Relaxed structures from a DFT study of these cases:
- the reaction Hf(hfac)3* + F* + Hhfac(g) → Hf(hfac)4* + HF(g) at a top Hf atom (originally bonded to 6 F) on amorphous HfOF2
- the reaction Hf(hfac)4* → Hf vacancy + Hf(hfac)4(g) at a top Hf atom (originally bonded to 6 F) on amorphous HfOF2
- the reaction Hf* + 4 F* → Hf vacancy + HfF4(g) at a top Hf atom (originally bonded to 6 F) on amorphous HfOF2
- the reaction Hf* + 4 F* + 4 Hhfac(g) → Hf vacancy + Hf(hfac)4(g) + 4 HF(g) at a top Hf atom (originally bonded to 6 F) on amorphous HfOF2
- a top Hf atom (originally bonded to 6 F) carrying 3 hfac (the surface has 3 F fewer) on amorphous HfOF2
- a top Hf atom (originally bonded to 6 F) carrying 4 hfac (the surface has 4 F fewer) on amorphous HfOF2

They can include metastable forms and reference structures, such as a clean host or a free molecule. Learned potentials proposed many of the starting structures, and made any amorphous part.

A slab (C20F72H4Hf26O34), relaxed in r2SCAN+rVV10 with the first 36 atoms held:
156
Lattice="11.8 0 0 0 11.8 0 0 0 32.5" pbc="T T F"
F 8.302 3.018 6
F 3.425 2.494 6.614
F 1.346 1.052 7.099
F 0.21 4.776 7.08
F 6.943 0.965 7.198
F 10.165 1.207 7.404
F 5.303 10.45 7.397
O 11.278 10.572 7.471
O 2.032 9.123 7.688
Hf 8.49 2.426 7.787
F 11.496 7.227 7.981
Hf 2.991 1.745 8.289
F 5.58 5.36 8.307
F 3.144 11.524 8.331
F 10.253 3.521 8.374
Hf 11.736 0.439 8.486
Hf 0.27 9.194 8.462
Hf 3.799 9.376 8.499
O 4.122 7.472 8.623
O 7.626 3.801 8.783
Hf 11.379 5.32 8.775
F 4.939 1.356 8.904
F 7.758 10.149 8.856
Hf 6.371 11.631 8.862
F 3.465 3.66 9.016
F 1.748 5.72 8.99
F 9.46 5.774 9.131
O 8.056 1.02 9.328
O 1.35 1.747 9.431
Hf 3.831 5.732 9.371
F 10.28 8.85 9.618
Hf 7.201 5.455 9.745
O 7.505 7.398 9.68
O 0.691 10.729 9.743
O 5.174 10.18 9.813
O 10.751 1.074 10.111
F 0.099 4.179 10.305
F 2.785 9.293 10.3
Hf 8.438 8.897 10.462
F 11.441 6.593 10.554
O 5.411 5.439 10.74
F 6.307 0.15 10.901
F 9.182 10.885 10.99
Hf 8.923 1.112 11.144
Hf 0.346 2.31 11.141
F 3.163 6.332 11.189
F 3.432 11.597 11.226
F 9.85 2.879 11.401
F 7.298 2.466 11.494
O 2.184 3.053 11.603
F 8.033 5.1 11.561
F 4.918 8.123 11.693
Hf 1.564 10.491 11.726
O 0.529 8.803 11.813
O 7.08 9.571 11.799
Hf 5.101 10.329 11.862
O 0.845 0.584 12.063
F 4.749 2.529 12.117
O 9.228 8.101 12.162
Hf 11.214 7.342 12.448
Hf 4.908 6.215 12.57
F 7.818 0.605 12.883
O 3.284 9.86 12.874
F 10.201 0.675 12.975
O 10.116 5.476 13.01
O 11.772 2.864 13.071
F 5.33 0.206 13.153
Hf 3.082 3.037 13.247
O 6.757 6.747 13.223
F 6.166 4.352 13.301
Hf 6.405 2.051 13.373
O 3.568 4.96 13.434
O 0.734 6.028 13.364
Hf 7.576 8.641 13.537
Hf 8.236 5.293 13.644
F 8.195 3.225 13.721
O 0.814 10.691 13.804
O 5.696 9.426 13.935
Hf 0.115 0.895 13.999
O 3.965 7.259 14.103
F 2.114 1.464 14.236
F 11.186 8.407 14.238
Hf 11.411 4.435 14.254
F 4.669 2.447 14.507
F 8.681 7.083 14.611
Hf 3.805 9.167 14.591
F 1.742 3.968 14.667
Hf 2.313 6.162 14.741
F 8.493 9.782 14.777
F 6.888 1.557 15.155
F 9.588 4.576 15.216
O 1.907 8.17 15.196
F 11.442 2.471 15.368
Hf 0.56 9.641 15.478
F 11.238 11.55 15.607
F 7.101 5.179 15.721
F 2.666 10.481 15.673
F 0.371 5.618 15.791
F 3.089 5.655 16.409
F 5.121 11.135 16.509
F 10.791 8.771 16.634
F 5.168 8.967 16.624
F 9.257 1.913 16.724
F 1.638 1.005 16.869
H 7.123 0.513 17.094
C 7.371 4.996 17.106
F 7.339 3.699 17.309
O 8.66 6.927 17.306
C 5.592 10.142 17.253
C 7.108 10.197 17.419
C 7.691 11.441 17.38
C 8.682 5.68 17.507
O 0.893 10.268 17.51
F 6.344 5.57 17.709
O 7.653 9.087 17.678
C 9.045 11.571 17.695
C 9.566 1.204 17.807
F 0.504 3.779 17.835
F 10.878 1.258 18.011
O 9.859 10.663 17.961
F 3.254 0.328 18.141
C 1.933 0.564 18.091
H 9.643 3.879 18.142
C 9.705 4.949 18.065
C 10.898 5.616 18.374
O 11.076 6.852 18.399
Hf 9.621 8.527 18.372
F 4.992 10.136 18.436
C 1.166 11.065 18.435
C 0.309 4.742 18.742
F 8.969 1.792 18.871
F 1.417 5.456 18.863
F 1.668 1.534 18.968
O 11.23 9.021 19.627
C 0.913 10.863 19.795
F 0.06 4.138 19.925
O 8.9 7.186 19.88
O 8.672 9.782 19.973
C 0.125 9.835 20.285
H 1.34 11.558 20.5
F 7.257 5.068 20.574
F 6.548 11.423 20.82
C 8.187 7.2 20.921
C 7.978 9.567 20.993
C 7.923 5.799 21.483
C 7.663 8.322 21.538
C 7.439 10.848 21.645
F 9.081 5.182 21.741
C 0.089 9.595 21.804
F 8.429 11.718 21.856
F 0.749 8.463 22.084
F 10.626 9.446 22.232
H 7.062 8.239 22.428
F 0.647 10.588 22.502
F 7.2 5.827 22.606
F 6.829 10.612 22.812

A slab (C20F72H4Hf26O34), relaxed in r2SCAN+rVV10 with the first 36 atoms held:
156
Lattice="11.8 0 0 0 11.8 0 0 0 32.5" pbc="T T F"
F 8.302 3.018 6
F 3.425 2.494 6.614
F 1.346 1.052 7.099
F 0.21 4.776 7.08
F 6.943 0.965 7.198
F 10.165 1.207 7.404
F 5.303 10.45 7.397
O 11.278 10.572 7.471
O 2.032 9.123 7.688
Hf 8.49 2.426 7.787
F 11.496 7.227 7.981
Hf 2.991 1.745 8.289
F 5.58 5.36 8.307
F 3.144 11.524 8.331
F 10.253 3.521 8.374
Hf 11.736 0.439 8.486
Hf 0.27 9.194 8.462
Hf 3.799 9.376 8.499
O 4.122 7.472 8.623
O 7.626 3.801 8.783
Hf 11.379 5.32 8.775
F 4.939 1.356 8.904
F 7.758 10.149 8.856
Hf 6.371 11.631 8.862
F 3.465 3.66 9.016
F 1.748 5.72 8.99
F 9.46 5.774 9.131
O 8.056 1.02 9.328
O 1.35 1.747 9.431
Hf 3.831 5.732 9.371
F 10.28 8.85 9.618
Hf 7.201 5.455 9.745
O 7.505 7.398 9.68
O 0.691 10.729 9.743
O 5.174 10.18 9.813
O 10.751 1.074 10.111
F 0.097 4.179 10.304
F 2.785 9.293 10.3
Hf 8.438 8.897 10.462
F 11.44 6.591 10.559
O 5.411 5.437 10.739
F 6.307 0.151 10.901
F 9.183 10.885 10.989
Hf 8.925 1.112 11.143
Hf 0.345 2.311 11.141
F 3.164 6.333 11.189
F 3.433 11.597 11.228
F 9.852 2.878 11.403
F 7.302 2.468 11.496
O 2.183 3.056 11.595
F 8.035 5.101 11.561
F 4.921 8.122 11.693
Hf 1.565 10.489 11.726
O 0.53 8.801 11.814
O 7.082 9.572 11.801
Hf 5.103 10.329 11.862
O 0.842 0.582 12.059
F 4.752 2.525 12.11
O 9.23 8.102 12.162
Hf 11.215 7.342 12.453
Hf 4.909 6.214 12.57
F 7.82 0.605 12.883
O 3.287 9.855 12.871
F 10.202 0.673 12.975
O 10.118 5.47 13.012
O 11.774 2.861 13.073
F 5.33 0.205 13.152
Hf 3.085 3.037 13.237
O 6.758 6.747 13.223
F 6.169 4.35 13.296
Hf 6.405 2.051 13.371
O 3.57 4.959 13.432
O 0.731 6.03 13.377
Hf 7.579 8.639 13.538
Hf 8.239 5.292 13.643
F 8.197 3.225 13.73
O 0.825 10.691 13.804
O 5.698 9.423 13.939
Hf 0.119 0.893 13.995
O 3.966 7.253 14.105
F 2.123 1.459 14.215
F 11.186 8.418 14.239
Hf 11.41 4.432 14.262
F 4.67 2.451 14.502
F 8.69 7.084 14.601
Hf 3.808 9.161 14.587
F 1.75 3.96 14.662
Hf 2.315 6.154 14.749
F 8.484 9.77 14.798
F 6.88 1.55 15.153
F 9.587 4.589 15.231
O 1.907 8.163 15.201
F 11.45 2.476 15.374
Hf 0.571 9.642 15.482
F 11.225 11.543 15.589
F 7.093 5.2 15.706
F 2.671 10.473 15.669
F 0.378 5.581 15.805
F 3.106 5.655 16.413
F 5.094 11.122 16.511
F 5.147 8.954 16.64
F 9.207 1.924 16.656
F 10.828 8.737 16.652
F 1.681 1.004 16.771
H 7.076 0.508 17.082
C 7.339 5.027 17.092
F 7.289 3.733 17.308
O 8.674 6.936 17.269
C 5.562 10.134 17.265
C 7.077 10.196 17.433
C 7.653 11.443 17.37
C 8.651 5.701 17.519
O 0.903 10.313 17.502
C 9.016 11.58 17.64
C 9.54 1.216 17.73
F 6.311 5.62 17.676
O 7.627 9.092 17.712
F 10.855 1.271 17.907
O 9.837 10.671 17.879
C 1.926 0.626 18.026
F 3.242 0.384 18.139
C 9.609 4.967 18.189
H 9.487 3.911 18.345
F 1.151 4.704 18.416
Hf 9.61 8.552 18.363
F 4.956 10.136 18.444
C 1.139 11.15 18.402
O 11.004 6.85 18.531
C 10.772 5.62 18.602
F 1.637 1.648 18.834
F 8.962 1.802 18.807
C 0.106 4.799 19.237
F 11.499 3.559 19.55
O 11.226 9.111 19.57
C 0.806 11.022 19.752
O 8.775 7.287 19.861
O 8.714 9.897 19.971
C 11.784 10.017 20.235
F 0.513 5.393 20.367
H 1.156 11.774 20.443
F 7.056 5.235 20.542
C 8.043 7.343 20.891
C 7.969 9.721 20.958
F 8.03 0.288 21.175
F 6.108 11.104 21.358
C 7.71 5.962 21.461
C 7.567 8.491 21.49
C 7.425 10.997 21.626
C 11.48 10.028 21.747
F 8.839 5.313 21.772
F 10.672 11.061 22.049
F 10.868 8.905 22.123
H 6.937 8.445 22.363
F 0.8 10.163 22.467
F 6.948 6.031 22.557
F 7.567 10.943 22.957

A slab (C20F72H4Hf26O34), relaxed in r2SCAN+rVV10 with the first 36 atoms held:
156
Lattice="11.8 0 0 0 11.8 0 0 0 32.5" pbc="T T F"
F 8.302 3.018 6
F 3.425 2.494 6.614
F 1.346 1.052 7.099
F 0.21 4.776 7.08
F 6.943 0.965 7.198
F 10.165 1.207 7.404
F 5.303 10.45 7.397
O 11.278 10.572 7.471
O 2.032 9.123 7.688
Hf 8.49 2.426 7.787
F 11.496 7.227 7.981
Hf 2.991 1.745 8.289
F 5.58 5.36 8.307
F 3.144 11.524 8.331
F 10.253 3.521 8.374
Hf 11.736 0.439 8.486
Hf 0.27 9.194 8.462
Hf 3.799 9.376 8.499
O 4.122 7.472 8.623
O 7.626 3.801 8.783
Hf 11.379 5.32 8.775
F 4.939 1.356 8.904
F 7.758 10.149 8.856
Hf 6.371 11.631 8.862
F 3.465 3.66 9.016
F 1.748 5.72 8.99
F 9.46 5.774 9.131
O 8.056 1.02 9.328
O 1.35 1.747 9.431
Hf 3.831 5.732 9.371
F 10.28 8.85 9.618
Hf 7.201 5.455 9.745
O 7.505 7.398 9.68
O 0.691 10.729 9.743
O 5.174 10.18 9.813
O 10.751 1.074 10.111
F 0.1 4.177 10.306
F 2.784 9.295 10.301
F 11.445 6.597 10.547
Hf 8.437 8.897 10.458
O 5.411 5.441 10.739
F 6.302 0.153 10.899
F 9.184 10.885 10.987
Hf 8.922 1.111 11.144
Hf 0.348 2.305 11.144
F 3.163 6.332 11.188
F 3.428 11.598 11.226
F 9.85 2.877 11.406
F 7.299 2.466 11.506
O 2.187 3.039 11.616
F 8.027 5.097 11.562
F 4.913 8.126 11.689
Hf 1.562 10.495 11.728
O 0.524 8.812 11.816
O 7.078 9.574 11.788
Hf 5.099 10.331 11.862
O 0.838 0.582 12.074
F 4.754 2.535 12.133
O 9.226 8.103 12.16
Hf 11.211 7.346 12.44
Hf 4.91 6.218 12.571
F 7.816 0.595 12.876
O 3.28 9.865 12.879
F 10.195 0.673 12.98
O 10.108 5.492 12.998
O 11.768 2.861 13.074
F 5.324 0.209 13.152
O 6.76 6.763 13.215
Hf 3.086 3.036 13.26
F 6.158 4.378 13.313
O 0.734 6.026 13.339
Hf 6.412 2.041 13.388
O 3.562 4.963 13.43
Hf 7.58 8.666 13.532
Hf 8.225 5.314 13.641
F 8.177 3.243 13.734
O 0.81 10.692 13.815
O 5.695 9.437 13.918
Hf 0.099 0.894 14.014
O 3.971 7.264 14.104
Hf 11.403 4.442 14.23
F 11.187 8.386 14.249
F 2.097 1.474 14.257
F 4.679 2.448 14.523
F 8.666 7.105 14.634
Hf 3.808 9.176 14.593
F 1.728 3.972 14.665
Hf 2.309 6.171 14.723
F 8.53 9.867 14.682
F 6.912 1.515 15.153
F 9.582 4.597 15.192
O 1.908 8.178 15.187
F 11.361 2.476 15.365
Hf 0.546 9.637 15.479
F 11.257 11.547 15.637
F 2.69 10.485 15.691
F 7.126 5.23 15.762
F 0.363 5.643 15.76
F 3.086 5.649 16.386
F 5.293 11.266 16.416
F 10.717 8.853 16.626
F 5.288 9.098 16.592
F 1.533 0.952 16.897
F 7.692 3.514 16.983
C 7.526 4.815 17.059
C 5.731 10.279 17.185
O 7.813 9.172 17.415
C 7.252 10.297 17.403
C 8.765 5.596 17.511
O 8.589 6.851 17.479
O 0.909 10.18 17.529
H 7.186 0.625 17.667
F 0.756 3.849 17.732
C 7.79 11.533 17.731
F 6.486 5.092 17.826
H 9.922 3.841 17.881
C 9.886 4.917 17.923
F 10.578 1.622 17.957
F 3.216 0.347 18.117
C 1.884 0.512 18.105
C 11.05 5.637 18.222
O 11.175 6.88 18.236
C 9.098 11.592 18.2
O 9.916 10.644 18.272
Hf 9.647 8.466 18.39
F 5.118 10.326 18.363
C 1.187 10.974 18.455
C 0.489 4.813 18.618
C 9.648 1.103 18.773
F 1.56 5.576 18.772
F 1.586 1.459 18.998
F 8.693 2.021 18.96
O 11.223 8.951 19.707
F 0.226 4.209 19.799
C 0.968 10.758 19.818
O 8.407 9.421 19.918
F 10.227 0.871 19.957
O 9.298 6.991 19.981
C 0.134 9.778 20.331
H 1.397 11.461 20.515
F 8.513 4.644 21.136
C 8.045 9.201 21.103
C 8.863 6.975 21.158
F 6.027 10.403 21.213
F 7.861 11.529 21.464
C 7.267 10.364 21.732
C 8.246 8.031 21.819
C 9.059 5.627 21.863
C 11.749 9.725 21.857
F 10.366 5.373 21.993
F 10.602 10.355 22.184
F 11.654 8.461 22.279
F 0.943 10.317 22.524
H 7.904 7.932 22.836
F 8.505 5.604 23.081
F 7.157 10.24 23.059

A slab (C20F72H4Hf26O34), relaxed in r2SCAN+rVV10 with the first 36 atoms held:
156
Lattice="11.8 0 0 0 11.8 0 0 0 32.5" pbc="T T F"
F 8.302 3.018 6
F 3.425 2.494 6.614
F 1.346 1.052 7.099
F 0.21 4.776 7.08
F 6.943 0.965 7.198
F 10.165 1.207 7.404
F 5.303 10.45 7.397
O 11.278 10.572 7.471
O 2.032 9.123 7.688
Hf 8.49 2.426 7.787
F 11.496 7.227 7.981
Hf 2.991 1.745 8.289
F 5.58 5.36 8.307
F 3.144 11.524 8.331
F 10.253 3.521 8.374
Hf 11.736 0.439 8.486
Hf 0.27 9.194 8.462
Hf 3.799 9.376 8.499
O 4.122 7.472 8.623
O 7.626 3.801 8.783
Hf 11.379 5.32 8.775
F 4.939 1.356 8.904
F 7.758 10.149 8.856
Hf 6.371 11.631 8.862
F 3.465 3.66 9.016
F 1.748 5.72 8.99
F 9.46 5.774 9.131
O 8.056 1.02 9.328
O 1.35 1.747 9.431
Hf 3.831 5.732 9.371
F 10.28 8.85 9.618
Hf 7.201 5.455 9.745
O 7.505 7.398 9.68
O 0.691 10.729 9.743
O 5.174 10.18 9.813
O 10.751 1.074 10.111
F 0.084 4.194 10.319
F 2.784 9.306 10.312
F 11.452 6.621 10.536
Hf 8.431 8.901 10.475
O 5.408 5.433 10.73
F 6.296 0.15 10.895
F 9.194 10.879 10.996
Hf 8.936 1.107 11.135
Hf 0.355 2.317 11.13
F 3.162 6.334 11.184
F 3.427 11.615 11.201
F 9.864 2.873 11.412
F 7.326 2.463 11.497
O 2.197 3.071 11.569
F 8.028 5.089 11.554
F 4.912 8.142 11.66
O 7.071 9.566 11.828
Hf 1.558 10.507 11.754
O 0.516 8.832 11.854
Hf 5.046 10.325 11.869
O 0.848 0.599 12.065
F 4.786 2.523 12.082
O 9.222 8.135 12.193
Hf 11.211 7.35 12.443
Hf 4.899 6.223 12.546
F 7.83 0.556 12.844
O 3.251 9.93 12.919
O 10.107 5.481 12.954
F 5.332 0.201 13.149
F 10.198 0.712 13.061
O 11.797 2.87 13.058
Hf 3.123 3.033 13.197
O 6.77 6.777 13.184
F 6.197 4.392 13.305
O 0.739 6.004 13.293
Hf 6.432 2.021 13.36
O 3.6 4.946 13.412
Hf 8.252 5.289 13.63
Hf 7.51 8.612 13.551
F 8.203 3.224 13.727
O 5.679 9.398 13.941
O 0.605 10.764 13.862
Hf 0.15 0.965 14.012
O 3.88 7.284 13.958
F 2.181 1.438 14.13
Hf 11.404 4.46 14.212
F 11.204 8.251 14.304
F 4.728 2.484 14.483
F 1.74 3.95 14.598
F 8.693 7.082 14.603
Hf 2.295 6.15 14.674
Hf 3.802 9.128 14.676
F 6.955 1.448 15.092
O 1.893 8.136 15.121
F 8.277 9.685 15.125
F 9.593 4.633 15.177
F 11.341 2.593 15.361
Hf 0.601 9.6 15.499
F 5.423 6.121 15.622
F 2.598 10.528 15.594
F 0.361 5.623 15.735
F 7.297 5.087 15.881
O 0.108 0.2 16.087
F 10.442 9.526 16.24
F 2.999 5.575 16.355
F 2.174 1.958 16.568
C 6.258 5.716 16.563
O 7.19 7.882 16.631
O 4.419 8.691 16.682
F 4.802 1.256 16.97
O 6.721 10.61 17.054
C 0.169 0.848 17.198
Hf 8.622 9.491 17.219
F 5.698 4.792 17.31
C 6.807 6.917 17.347
O 9.156 11.557 17.347
F 0.901 9.7 17.417
C 1.564 1.38 17.596
O 9.468 7.527 17.61
F 6.836 1.432 17.672
C 5.777 11.075 17.729
F 9.333 4.922 17.758
C 4.21 9.178 17.837
C 5.684 0.814 17.875
F 2.309 0.348 18.014
C 10.98 1.079 18.123
F 2.426 7.608 18.099
C 9.712 0.498 18.186
C 4.734 10.354 18.336
F 11.403 4.965 18.407
C 10.187 7.015 18.512
F 1.508 2.272 18.592
C 10.186 5.476 18.612
C 6.778 6.844 18.734
C 3.273 8.375 18.762
O 10.038 9.811 18.898
H 11.259 1.683 18.972
O 7.615 9.032 19.038
F 5.23 1.158 19.094
H 6.367 5.975 19.22
H 4.23 10.811 19.176
C 8.96 0.82 19.506
F 8.559 2.099 19.503
F 4.039 7.556 19.53
C 10.91 7.69 19.479
C 7.106 7.967 19.484
C 10.772 9.066 19.598
F 2.598 9.168 19.597
F 7.898 0.027 19.67
F 9.803 5.124 19.858
H 11.52 7.142 20.179
F 0.308 10.87 20.361
F 9.758 0.661 20.565
C 11.47 9.772 20.771
C 6.845 8 20.994
F 6.055 9.031 21.302
F 6.274 6.877 21.433
F 0.549 8.976 21.388
F 8.012 8.159 21.637
F 10.544 10.129 21.674
